Relaxed structures from a DFT study of Se on Si's site at the stacking fault (4,1) on (0001) in SiC (P63mc); 4H polytype

They can include metastable forms, forms that only their symmetry keeps from distorting, and reference structures, such as a clean host or a free molecule. Many lattices were held, and may come from another functional. Learned potentials proposed many of the starting structures, and made any amorphous part.

A periodic cell with the fault and a point defect at one site (108 C, 1 Se and 107 Si atoms), relaxed in r2SCAN:
216
Lattice="9.2277 -5.3276 0 0 10.6552 0 0 0 22.6585" pbc="T T T"
Si 4.613 -2.664 -0.002
Si 7.689 -2.663 -0.002
Si -0.001 0 -0.001
Si 3.075 0 -0.001
Si 6.151 0 -0.002
Si 1.537 2.664 -0.002
Si 4.613 2.664 -0.002
Si 7.689 2.664 -0.001
Si -0.001 5.328 -0.001
Si 3.075 5.328 -0.002
Si 6.151 5.328 -0.001
Si 1.537 7.992 -0.001
C 9.227 -5.327 1.891
C 4.613 -2.663 1.89
C 7.688 -2.663 1.889
C 3.075 0 1.891
C 6.151 0 1.889
C 9.227 0 1.891
C 1.537 2.665 1.889
C 4.613 2.664 1.89
C 7.689 2.664 1.891
C 3.075 5.328 1.889
C 6.151 5.328 1.891
C 1.537 7.992 1.891
Si 6.151 -3.551 2.513
Si 9.227 -3.55 2.511
Si 1.537 -0.887 2.514
Si 4.614 -0.887 2.513
Si 7.688 -0.887 2.514
Si 3.075 1.777 2.513
Si 6.15 1.775 2.512
Si 9.227 1.776 2.514
Si 1.537 4.44 2.514
Si 4.612 4.44 2.513
Si 7.688 4.44 2.514
Si 3.075 7.103 2.512
C 6.151 -3.55 4.4
C 9.227 -3.548 4.395
C 1.539 -0.886 4.401
C 4.615 -0.887 4.399
C 7.688 -0.886 4.399
C 3.075 1.778 4.4
C 6.15 1.774 4.398
C 1.538 4.441 4.399
C 4.611 4.44 4.399
C 7.688 4.441 4.401
C -0.001 7.104 4.401
C 3.076 7.102 4.398
Si 7.691 -4.433 5.028
Si 3.08 -1.779 5.024
Si 6.152 -1.775 5.033
Si 9.227 -1.772 5.031
Si 1.535 0.895 5.028
Si 4.612 0.888 5.031
Si 7.687 0.888 5.031
Si 6.146 3.548 5.024
Si 3.074 3.553 5.033
Si 1.539 6.215 5.031
Si 4.614 6.216 5.031
Si -0.001 8.88 5.026
C 7.691 -4.432 6.919
C 6.153 -1.775 6.926
C 1.536 0.896 6.919
C 4.611 0.887 6.924
C 7.687 0.889 6.924
C 6.142 3.544 6.915
C -0.001 3.556 6.916
C 3.073 3.553 6.926
C 1.539 6.217 6.924
C 4.616 6.214 6.924
C 0 8.883 6.926
C 3.085 8.872 6.915
Si 1.553 -0.878 7.498
Si 4.617 -0.889 7.549
Si 4.61 4.439 7.549
Si 7.674 4.449 7.498
Si 0 7.097 7.547
Si 6.153 -3.551 7.552
Si 7.693 -0.888 7.553
Si -0.001 1.782 7.57
Si 3.074 1.777 7.552
Si 6.149 1.77 7.552
Si 1.534 4.44 7.553
Si 3.078 7.098 7.552
C 6.152 -3.544 9.439
C 1.679 -0.94 9.37
C 4.623 -0.894 9.439
C 7.685 -0.884 9.441
C -0.001 1.839 9.419
C 3.075 1.784 9.439
C 6.139 1.76 9.441
C 1.543 4.444 9.441
C 4.604 4.434 9.439
C 7.548 4.387 9.37
C 0 7.092 9.429
C 3.088 7.088 9.441
Si 4.614 -2.664 10.068
Si 7.704 -2.669 10.06
Si 3.121 0.028 10.066
Si 6.155 -0.008 10.067
Si 7.685 2.625 10.077
Si 1.523 2.659 10.06
Si 4.613 2.664 10.068
Si 0 5.318 10.061
Si 3.072 5.32 10.067
Si 6.107 5.355 10.066
Si 1.542 7.954 10.077
Se 0 10.189 10.235
C 4.615 -2.66 11.956
C 7.686 -2.653 11.955
C 3.073 0.005 11.954
C 6.15 0.002 11.957
C 1.541 2.674 11.955
C 4.613 2.668 11.957
C 7.677 2.66 11.965
C 0 5.331 11.955
C 3.079 5.329 11.957
C 6.155 5.333 11.954
C 1.551 7.988 11.965
C 0 0.035 12.123
Si 7.659 -4.4 12.61
Si 3.08 -1.777 12.587
Si 6.15 -1.77 12.58
Si 1.569 0.928 12.61
Si 4.619 0.894 12.584
Si 7.686 0.885 12.588
Si 0 3.553 12.581
Si 3.078 3.558 12.58
Si 6.148 3.551 12.587
Si 1.542 6.212 12.588
Si 4.609 6.222 12.584
Si 0 8.847 12.595
C 3.077 -1.774 14.473
C 6.151 -1.775 14.471
C 1.545 0.89 14.488
C 4.615 0.89 14.472
C 7.691 0.886 14.475
C 0 3.552 14.471
C 3.077 3.552 14.472
C 6.151 3.554 14.473
C 1.537 6.213 14.475
C 4.613 6.217 14.472
C 7.683 6.217 14.487
C 0 8.868 14.486
Si 6.145 -3.548 15.111
Si 4.614 -0.886 15.103
Si 7.69 -0.889 15.103
Si 0 1.778 15.106
Si 3.083 1.779 15.111
Si 6.154 1.777 15.102
Si 1.538 4.439 15.103
Si 4.614 4.442 15.103
Si 7.69 4.436 15.107
Si 0 7.097 15.112
Si 3.074 7.104 15.102
Si 1.538 9.764 15.107
C 6.15 -3.55 17
C 1.538 -0.888 16.998
C 4.614 -0.887 16.996
C 7.69 -0.889 16.996
C 0 1.776 16.997
C 3.078 1.778 17
C 6.152 1.776 16.995
C 1.538 4.439 16.996
C 4.614 4.441 16.996
C 7.69 4.439 16.998
C 0 7.1 17.001
C 3.076 7.104 16.995
Si 7.689 -4.44 17.626
Si 3.076 -1.776 17.625
Si 6.151 -1.774 17.626
Si 1.539 0.888 17.626
Si 4.615 0.889 17.626
Si 7.689 0.887 17.626
Si 0 3.552 17.626
Si 3.077 3.553 17.627
Si 6.152 3.552 17.625
Si 1.539 6.215 17.626
Si 4.613 6.216 17.626
Si 0 8.878 17.626
C 7.689 -4.44 19.517
C 3.076 -1.776 19.517
C 6.152 -1.775 19.518
C 1.538 0.888 19.517
C 4.614 0.888 19.518
C 7.689 0.888 19.518
C 0 3.552 19.517
C 3.076 3.552 19.518
C 6.151 3.552 19.517
C 1.538 6.215 19.518
C 4.613 6.216 19.518
C 0 8.879 19.518
Si 6.151 -3.551 20.141
Si 1.538 -0.888 20.141
Si 4.614 -0.888 20.141
Si 7.69 -0.888 20.141
Si 0 1.776 20.141
Si 3.076 1.776 20.141
Si 6.152 1.776 20.141
Si 1.538 4.44 20.141
Si 4.614 4.44 20.141
Si 7.689 4.44 20.141
Si 0 7.103 20.141
Si 3.076 7.104 20.141
C 6.151 -3.552 22.026
C 1.537 -0.888 22.027
C 4.613 -0.888 22.027
C 7.689 -0.888 22.026
C -0.001 1.776 22.026
C 3.075 1.776 22.026
C 6.151 1.776 22.027
C 1.537 4.44 22.027
C 4.613 4.44 22.027
C 7.689 4.44 22.027
C -0.001 7.104 22.027
C 3.075 7.104 22.027

A periodic cell with the fault and a point defect at one site (108 C, 1 Se and 107 Si atoms), relaxed in r2SCAN:
216
Lattice="9.2277 -5.3276 0 0 10.6552 0 0 0 22.6585" pbc="T T T"
Si 7.689 -2.666 0.006
Si 3.074 -0.004 0.007
Si 6.152 -0.003 0.006
Si 9.225 -0.001 0.007
Si 1.535 2.662 0.007
Si 4.614 2.662 0.007
Si 7.691 2.663 0.006
Si 3.075 5.327 0.006
Si 6.153 5.326 0.006
Si 9.227 5.325 0.004
Si 1.537 7.989 0.006
Si 4.613 7.987 0.007
C 7.688 -2.666 1.897
C 3.074 -0.002 1.897
C 6.151 -0.002 1.897
C 9.225 -0.001 1.898
C 1.536 2.662 1.897
C 4.613 2.662 1.897
C 7.689 2.663 1.897
C 3.074 5.326 1.897
C 6.151 5.326 1.897
C 9.226 5.326 1.896
C 1.537 7.989 1.897
C 4.613 7.989 1.898
Si 9.226 -3.554 2.521
Si 4.613 -0.89 2.521
Si 7.688 -0.89 2.522
Si 3.074 1.774 2.521
Si 6.151 1.774 2.52
Si 9.226 1.774 2.522
Si 1.536 4.438 2.521
Si 4.613 4.439 2.521
Si 7.689 4.438 2.521
Si 3.074 7.102 2.521
Si 6.151 7.102 2.522
Si 1.536 9.765 2.521
C 9.226 -3.554 4.405
C 4.612 -0.89 4.405
C 7.688 -0.89 4.406
C 3.074 1.774 4.405
C 6.15 1.774 4.405
C 9.226 1.774 4.406
C 1.536 4.438 4.405
C 4.612 4.439 4.405
C 7.688 4.438 4.405
C 3.074 7.102 4.406
C 6.15 7.102 4.406
C 1.536 9.766 4.405
Si 6.15 -1.778 5.037
Si 9.226 -1.778 5.036
Si 1.536 0.886 5.036
Si 4.612 0.886 5.036
Si 7.688 0.886 5.037
Si 6.15 3.55 5.035
Si 9.225 3.55 5.037
Si 3.074 3.55 5.036
Si 1.536 6.214 5.037
Si 4.612 6.214 5.037
Si 7.687 6.214 5.037
Si 3.074 8.878 5.036
C 6.15 -1.777 6.928
C 9.226 -1.778 6.926
C 1.535 0.886 6.927
C 4.612 0.886 6.927
C 7.688 0.886 6.928
C 6.149 3.55 6.925
C 9.225 3.55 6.927
C 3.074 3.55 6.927
C 1.536 6.214 6.928
C 4.612 6.215 6.928
C 7.687 6.214 6.927
C 3.074 8.879 6.926
Si 9.225 -3.554 7.551
Si 4.612 -0.889 7.552
Si 7.689 -0.89 7.551
Si 3.073 1.774 7.55
Si 6.149 1.775 7.55
Si 9.226 1.774 7.553
Si 1.536 4.438 7.552
Si 4.612 4.438 7.55
Si 7.686 4.437 7.55
Si 3.074 7.104 7.551
Si 6.15 7.102 7.553
Si 1.535 9.765 7.551
C 9.224 -3.555 9.434
C 4.612 -0.888 9.437
C 7.692 -0.891 9.435
C 3.073 1.774 9.436
C 6.15 1.774 9.436
C 9.227 1.774 9.439
C 1.537 4.438 9.437
C 4.612 4.438 9.436
C 7.685 4.436 9.434
C 3.074 7.106 9.435
C 6.15 7.103 9.439
C 1.533 9.765 9.434
Si 4.613 -2.663 10.065
Si 7.689 -2.667 10.066
Si 3.068 -0.003 10.061
Si 6.156 -0.004 10.056
Si 1.532 2.658 10.061
Si 4.611 2.662 10.058
Si 7.688 2.662 10.064
Si 0 5.326 10.065
Si 3.075 5.333 10.056
Si 6.15 5.327 10.064
Si 9.222 5.324 10.063
Si 1.536 7.992 10.066
C 3.067 -0.004 11.945
C 6.163 -0.006 11.941
C 1.531 2.657 11.945
C 3.077 5.339 11.941
C 9.221 5.323 11.939
C 4.613 -2.662 11.953
C 7.69 -2.667 11.954
C 4.609 2.66 11.953
C 7.689 2.66 11.951
C 0.002 5.325 11.953
C 6.149 5.327 11.951
C 1.537 7.992 11.954
Si 4.612 0.866 12.524
Si 3.057 3.56 12.524
Si 3.074 -1.775 12.581
Si 6.154 -1.779 12.578
Si 1.531 0.883 12.601
Si 7.695 0.888 12.58
Si 0.001 3.548 12.581
Si 6.156 3.553 12.574
Si 9.225 3.554 12.58
Si 1.537 6.218 12.578
Si 4.617 6.219 12.58
Si 7.691 6.21 12.58
C 1.469 0.847 14.438
C 4.737 0.782 14.389
C 3.046 3.709 14.389
C 6.162 -1.783 14.469
C 9.221 -1.781 14.471
C 7.71 0.883 14.47
C 9.226 3.54 14.469
C 6.165 3.558 14.454
C 1.538 6.226 14.469
C 4.621 6.233 14.47
C 7.68 6.218 14.469
C 3.069 8.874 14.471
Si 6.159 -3.553 15.097
Si 1.532 -0.868 15.086
Si 4.614 -0.94 15.098
Si 7.691 -0.89 15.1
Si 0.016 1.759 15.086
Si 6.182 1.788 15.105
Si 7.7 4.444 15.087
Si 1.494 4.463 15.098
Si 4.641 4.458 15.105
Si 0.004 7.108 15.097
Si 3.076 7.103 15.1
Se 3.537 2.04 15.266
C 6.152 -3.551 16.994
C 9.223 -3.553 16.991
C 4.612 -0.889 16.994
C 7.691 -0.891 16.997
C 6.16 1.766 17.001
C 1.538 4.436 16.995
C 4.611 4.449 17.001
C 7.689 4.437 16.989
C 0.002 7.1 16.994
C 3.075 7.103 16.997
C 1.536 9.761 16.991
C 3.072 1.772 17.133
Si 6.156 -1.78 17.626
Si 9.226 -1.783 17.626
Si 1.499 0.864 17.629
Si 7.7 0.882 17.63
Si 9.226 3.548 17.62
Si 6.152 3.55 17.623
Si 1.537 6.219 17.626
Si 4.616 6.225 17.63
Si 7.687 6.213 17.62
Si 3.07 8.879 17.625
Si 4.652 0.865 17.675
Si 3.077 3.594 17.675
C 6.152 -1.778 19.52
C 1.534 0.884 19.525
C 4.62 0.88 19.546
C 7.693 0.885 19.523
C 0.001 3.549 19.521
C 6.15 3.549 19.52
C 9.227 3.549 19.517
C 3.074 3.558 19.546
C 1.538 6.214 19.52
C 4.614 6.217 19.524
C 7.689 6.213 19.517
C 3.076 8.878 19.52
Si 6.153 -3.553 20.146
Si 9.224 -3.554 20.147
Si 7.69 -0.891 20.146
Si 7.69 4.438 20.143
Si 0.001 7.103 20.146
Si 3.075 7.102 20.146
Si 1.536 9.762 20.147
Si 4.615 -0.899 20.156
Si 3.072 1.772 20.153
Si 6.16 1.776 20.154
Si 1.53 4.443 20.156
Si 4.619 4.444 20.154
C 9.226 -3.554 22.032
C 4.613 -0.893 22.037
C 7.689 -0.89 22.032
C 3.074 1.773 22.035
C 6.153 1.775 22.036
C 1.535 4.439 22.037
C 4.615 4.439 22.036
C 7.689 4.438 22.03
C 0 7.102 22.032
C 3.075 7.102 22.032
C 6.152 7.102 22.032
C 1.537 9.764 22.032

A periodic cell with the fault and a point defect at one site (108 C, 1 Se and 107 Si atoms), relaxed in r2SCAN:
216
Lattice="9.2277 -5.3276 0 0 10.6552 0 0 0 22.6585" pbc="T T T"
Si 7.684 -2.662 0.013
Si 3.074 0.004 0
Si 6.149 -0.002 0.008
Si 9.22 -0.001 0.013
Si 1.541 2.658 0
Si 4.606 2.658 0
Si 7.692 2.665 0.013
Si 3.074 5.324 0.008
Si 6.155 5.327 0.013
Si 9.227 5.326 0.008
Si 1.537 7.984 0.013
Si 4.611 7.984 0.013
C 7.685 -2.663 1.903
C 3.074 -0.001 1.896
C 6.15 -0.002 1.9
C 9.222 0 1.903
C 1.537 2.662 1.896
C 4.611 2.661 1.896
C 7.691 2.664 1.903
C 3.074 5.326 1.9
C 6.153 5.327 1.903
C 9.225 5.325 1.9
C 1.537 7.985 1.903
C 4.611 7.985 1.903
Si 9.226 -3.553 2.515
Si 4.61 -0.89 2.515
Si 7.686 -0.889 2.521
Si 3.074 1.774 2.516
Si 6.149 1.775 2.516
Si 9.226 1.774 2.522
Si 1.535 4.437 2.516
Si 4.613 4.437 2.516
Si 7.69 4.439 2.521
Si 3.074 7.099 2.521
Si 6.15 7.102 2.522
Si 1.537 9.765 2.515
C 9.226 -3.554 4.403
C 4.613 -0.89 4.403
C 7.688 -0.889 4.406
C 3.074 1.774 4.404
C 6.151 1.774 4.403
C 9.226 1.774 4.407
C 1.536 4.439 4.403
C 4.612 4.439 4.403
C 7.688 4.438 4.406
C 3.074 7.102 4.406
C 6.15 7.102 4.407
C 1.536 9.765 4.403
Si 6.15 -1.778 5.031
Si 9.227 -1.778 5.028
Si 1.536 0.886 5.028
Si 4.612 0.886 5.028
Si 7.688 0.886 5.031
Si 6.149 3.55 5.028
Si 9.226 3.55 5.031
Si 3.074 3.55 5.028
Si 1.536 6.214 5.031
Si 4.612 6.214 5.031
Si 7.688 6.214 5.031
Si 3.074 8.879 5.028
C 3.074 -1.776 6.919
C 6.151 -1.778 6.923
C 1.536 0.886 6.921
C 4.613 0.886 6.92
C 7.689 0.885 6.923
C 0 3.549 6.919
C 6.149 3.549 6.919
C 9.225 3.549 6.923
C 3.074 3.551 6.921
C 1.536 6.215 6.923
C 4.612 6.215 6.923
C 7.687 6.213 6.923
Si 9.225 -3.554 7.538
Si 4.613 -0.89 7.538
Si 7.691 -0.892 7.539
Si 3.074 1.774 7.536
Si 6.151 1.773 7.538
Si 9.226 1.774 7.544
Si 1.536 4.439 7.538
Si 4.612 4.439 7.538
Si 7.685 4.436 7.539
Si 3.074 7.106 7.539
Si 6.15 7.102 7.544
Si 1.535 9.765 7.538
C 9.224 -3.556 9.425
C 4.615 -0.891 9.425
C 7.695 -0.894 9.424
C 3.074 1.774 9.424
C 6.152 1.772 9.425
C 9.226 1.774 9.435
C 1.537 4.441 9.425
C 4.611 4.441 9.425
C 7.681 4.434 9.425
C 3.074 7.11 9.424
C 6.15 7.101 9.435
C 1.533 9.764 9.425
Si 3.074 -0.006 10.038
Si 6.16 -0.008 10.037
Si 1.532 2.664 10.038
Si 4.615 2.664 10.038
Si 3.074 5.337 10.037
Si 9.216 5.32 10.038
Si 7.689 -2.667 10.055
Si 7.686 2.66 10.055
Si 0 5.325 10.055
Si 6.148 5.325 10.055
Si 1.536 7.991 10.055
Si 4.612 7.991 10.055
C 4.613 -2.663 11.948
C 7.69 -2.668 11.948
C 3.074 -0.007 11.925
C 6.166 -0.011 11.918
C 1.532 2.664 11.925
C 4.616 2.664 11.925
C 7.686 2.659 11.948
C 0.001 5.325 11.948
C 3.074 5.344 11.918
C 6.147 5.325 11.948
C 9.21 5.316 11.919
C 1.536 7.992 11.948
Si 1.52 0.877 12.501
Si 4.628 0.876 12.5
Si 3.074 3.568 12.5
Si 6.153 -1.778 12.569
Si 9.226 -1.778 12.57
Si 7.69 0.883 12.568
Si 6.15 3.549 12.57
Si 9.223 3.549 12.569
Si 1.537 6.216 12.569
Si 4.611 6.216 12.569
Si 7.686 6.211 12.569
Si 3.074 8.878 12.57
C 1.45 0.836 14.362
C 4.699 0.835 14.36
C 3.073 3.652 14.36
C 3.074 -1.773 14.465
C 6.156 -1.779 14.462
C 7.692 0.881 14.462
C 0.002 3.547 14.465
C 6.145 3.547 14.465
C 9.219 3.548 14.462
C 1.538 6.219 14.462
C 4.61 6.219 14.462
C 7.684 6.208 14.462
Se 3.075 1.775 15.02
Si 9.202 -3.548 15.11
Si 4.619 -0.913 15.11
Si 7.69 -0.892 15.108
Si 6.173 1.779 15.11
Si 9.226 1.773 15.103
Si 7.685 4.436 15.108
Si 1.519 4.455 15.11
Si 4.628 4.455 15.11
Si 3.074 7.104 15.108
Si 6.15 7.101 15.103
Si 1.529 9.742 15.11
C 1.536 -0.881 16.997
C 4.612 -0.881 16.997
C 7.691 -0.893 16.997
C 0.006 1.768 16.998
C 6.141 1.768 16.997
C 9.226 1.773 16.992
C 1.545 4.432 16.997
C 4.602 4.432 16.997
C 7.684 4.435 16.997
C 3.074 7.105 16.997
C 6.15 7.101 16.992
C 3.073 1.773 17.49
Si 3.074 -1.771 17.637
Si 6.149 -1.778 17.632
Si 7.687 0.885 17.632
Si 0.004 3.546 17.637
Si 6.143 3.545 17.637
Si 9.226 3.55 17.632
Si 1.536 6.212 17.632
Si 4.611 6.212 17.632
Si 7.688 6.213 17.632
Si 1.529 0.882 17.714
Si 4.617 0.882 17.714
Si 3.073 3.555 17.714
C 3.074 -1.771 19.529
C 6.155 -1.785 19.522
C 7.696 0.883 19.522
C 0.004 3.545 19.53
C 6.143 3.545 19.529
C 9.22 3.543 19.522
C 1.533 6.221 19.522
C 4.614 6.221 19.522
C 7.679 6.211 19.522
C 1.481 0.854 19.59
C 4.666 0.854 19.59
C 3.074 3.612 19.59
Si 7.691 -0.892 20.148
Si 3.074 1.773 20.074
Si 9.225 1.773 20.148
Si 7.684 4.435 20.148
Si 3.074 7.105 20.148
Si 6.15 7.101 20.148
Si 9.21 -3.561 20.175
Si 4.625 -0.9 20.175
Si 6.165 1.767 20.175
Si 1.534 4.454 20.175
Si 4.613 4.453 20.175
Si 1.522 9.755 20.175
C 7.685 -0.889 22.035
C 3.074 1.774 22.013
C 9.226 1.774 22.036
C 7.69 4.439 22.035
C 3.074 7.099 22.035
C 6.15 7.101 22.036
C 9.216 -3.549 22.052
C 4.612 -0.901 22.052
C 6.159 1.779 22.052
C 1.526 4.443 22.052
C 4.621 4.443 22.052
C 1.536 9.754 22.052

A periodic cell with the fault and a point defect at one site (108 C, 1 Se and 107 Si atoms), relaxed in r2SCAN:
216
Lattice="9.2277 -5.3276 0 0 10.6552 0 0 0 22.6585" pbc="T T T"
Si 4.617 -2.665 0.007
Si 7.691 -2.664 0.007
Si 0.002 -0.002 0.007
Si 3.079 -0.003 0.007
Si 6.155 -0.002 0.005
Si 1.54 2.663 0.008
Si 4.619 2.663 0.007
Si 7.693 2.663 0.006
Si 0.001 5.327 0.007
Si 3.079 5.327 0.007
Si 6.156 5.328 0.008
Si 1.54 7.988 0.008
C 4.617 -2.666 1.898
C 7.693 -2.665 1.898
C 0.003 -0.002 1.898
C 3.08 -0.002 1.898
C 6.155 -0.001 1.896
C 1.542 2.662 1.898
C 4.618 2.662 1.898
C 7.694 2.662 1.897
C 0.003 5.326 1.898
C 3.079 5.326 1.897
C 6.156 5.326 1.899
C 1.541 7.989 1.899
Si 6.155 -3.553 2.522
Si 1.542 -0.89 2.522
Si 4.618 -0.89 2.521
Si 7.693 -0.889 2.521
Si 0.004 1.774 2.521
Si 3.08 1.774 2.522
Si 6.156 1.774 2.521
Si 1.541 4.438 2.521
Si 4.618 4.438 2.522
Si 7.694 4.438 2.522
Si 0.003 7.102 2.522
Si 3.08 7.101 2.522
C 6.156 -3.553 4.407
C 1.542 -0.889 4.406
C 4.618 -0.89 4.406
C 7.693 -0.889 4.406
C 0.004 1.774 4.406
C 3.08 1.774 4.406
C 6.156 1.774 4.405
C 1.542 4.438 4.406
C 4.618 4.439 4.406
C 7.694 4.438 4.407
C 0.004 7.102 4.407
C 3.08 7.102 4.406
Si 7.694 -4.441 5.038
Si 3.08 -1.777 5.036
Si 6.156 -1.777 5.037
Si 1.542 0.886 5.037
Si 4.618 0.886 5.036
Si 7.694 0.886 5.037
Si 0.004 3.55 5.036
Si 3.08 3.55 5.037
Si 6.155 3.55 5.036
Si 1.542 6.214 5.038
Si 4.618 6.214 5.038
Si 0.004 8.878 5.038
C 7.693 -4.441 6.929
C 3.08 -1.776 6.926
C 6.157 -1.777 6.927
C 1.542 0.887 6.928
C 4.618 0.886 6.927
C 7.695 0.887 6.928
C 0.005 3.551 6.926
C 3.08 3.551 6.927
C 6.155 3.55 6.926
C 1.542 6.215 6.929
C 4.618 6.215 6.929
C 0.004 8.879 6.929
Si 6.156 -3.552 7.554
Si 1.542 -0.889 7.552
Si 4.619 -0.89 7.551
Si 7.695 -0.89 7.552
Si 0.004 1.776 7.551
Si 3.081 1.775 7.551
Si 6.157 1.774 7.551
Si 1.542 4.439 7.551
Si 4.618 4.438 7.552
Si 7.692 4.438 7.551
Si 0.004 7.103 7.554
Si 3.08 7.105 7.551
C 6.155 -3.552 9.44
C 1.542 -0.887 9.438
C 4.621 -0.89 9.435
C 7.697 -0.89 9.435
C 0.004 1.776 9.437
C 3.081 1.775 9.437
C 6.159 1.773 9.435
C 1.542 4.44 9.437
C 4.617 4.439 9.438
C 7.69 4.437 9.436
C 0.004 7.104 9.44
C 3.08 7.108 9.436
Si 4.619 -2.662 10.067
Si 7.694 -2.664 10.065
Si 3.087 -0.002 10.062
Si 6.16 -0.003 10.065
Si 1.543 2.663 10.059
Si 4.623 2.658 10.061
Si 7.692 2.662 10.067
Si 0.005 5.328 10.065
Si 3.079 5.334 10.057
Si 6.154 5.327 10.066
Si 9.225 5.325 10.056
Si 1.542 7.993 10.066
C 3.087 -0.002 11.946
C 6.16 -0.003 11.941
C 4.624 2.659 11.946
C 3.076 5.342 11.941
C 9.217 5.324 11.941
C 4.617 -2.661 11.956
C 7.693 -2.665 11.952
C 1.545 2.662 11.954
C 7.692 2.662 11.955
C 0.005 5.329 11.952
C 6.152 5.327 11.954
C 1.54 7.995 11.955
Si 1.542 0.868 12.524
Si 3.098 3.562 12.525
Si 7.687 -4.438 12.581
Si 3.079 -1.772 12.582
Si 6.157 -1.771 12.582
Si 9.225 -1.772 12.575
Si 4.623 0.885 12.602
Si 7.69 0.884 12.582
Si 6.153 3.551 12.582
Si 1.537 6.221 12.581
Si 4.617 6.22 12.578
Si 0 8.878 12.579
C 1.417 0.783 14.39
C 4.684 0.849 14.439
C 3.108 3.712 14.39
C 3.086 -1.779 14.472
C 6.156 -1.785 14.471
C 9.217 -1.767 14.455
C 7.701 0.892 14.471
C 6.162 3.549 14.472
C 9.22 3.546 14.47
C 1.532 6.235 14.471
C 4.616 6.228 14.47
C 7.671 6.214 14.471
Si 6.15 -3.545 15.098
Si 9.199 -3.536 15.106
Si 4.622 -0.865 15.087
Si 7.683 -0.882 15.088
Si 6.138 1.761 15.087
Si 9.222 1.777 15.098
Si 7.691 4.441 15.101
Si 1.513 4.46 15.106
Si 4.661 4.465 15.1
Si 3.078 7.105 15.101
Si 1.541 9.717 15.1
Se 2.617 2.042 15.267
C 6.152 -3.553 16.995
C 9.221 -3.559 17.002
C 1.541 -0.887 16.996
C 4.617 -0.892 16.992
C 7.693 -0.889 16.99
C 6.159 1.777 16.992
C 4.616 4.439 16.996
C 7.691 4.439 16.998
C 1.543 4.451 17.002
C 0.002 7.106 16.995
C 3.078 7.106 16.997
C 3.081 1.774 17.133
Si 3.084 -1.775 17.627
Si 6.155 -1.778 17.621
Si 4.655 0.866 17.63
Si 7.695 0.887 17.62
Si 6.156 3.547 17.626
Si 9.226 3.549 17.627
Si 0.002 3.552 17.624
Si 1.539 6.226 17.63
Si 4.616 6.222 17.626
Si 7.682 6.212 17.631
Si 1.502 0.867 17.676
Si 3.077 3.596 17.676
C 3.078 -1.776 19.522
C 6.154 -1.777 19.518
C 1.534 0.882 19.547
C 4.62 0.885 19.525
C 7.693 0.887 19.518
C 0.004 3.551 19.52
C 3.08 3.559 19.547
C 6.153 3.551 19.521
C 1.539 6.218 19.524
C 4.616 6.215 19.521
C 7.689 6.214 19.524
C 0.001 8.879 19.521
Si 6.153 -3.551 20.147
Si 4.618 -0.891 20.148
Si 7.691 -0.888 20.143
Si 6.157 1.775 20.148
Si 7.691 4.439 20.148
Si 0 7.103 20.147
Si 3.078 7.104 20.147
Si 9.222 -3.55 20.155
Si 3.082 1.773 20.154
Si 1.535 4.445 20.155
Si 4.623 4.444 20.156
Si 1.539 9.758 20.156
C 6.154 -3.552 22.033
C 4.617 -0.89 22.033
C 7.692 -0.889 22.031
C 0.001 1.775 22.037
C 3.079 1.774 22.036
C 6.156 1.775 22.033
C 1.539 4.44 22.037
C 4.619 4.44 22.038
C 7.693 4.438 22.033
C 0.002 7.102 22.033
C 3.079 7.102 22.033
C 1.54 9.763 22.037
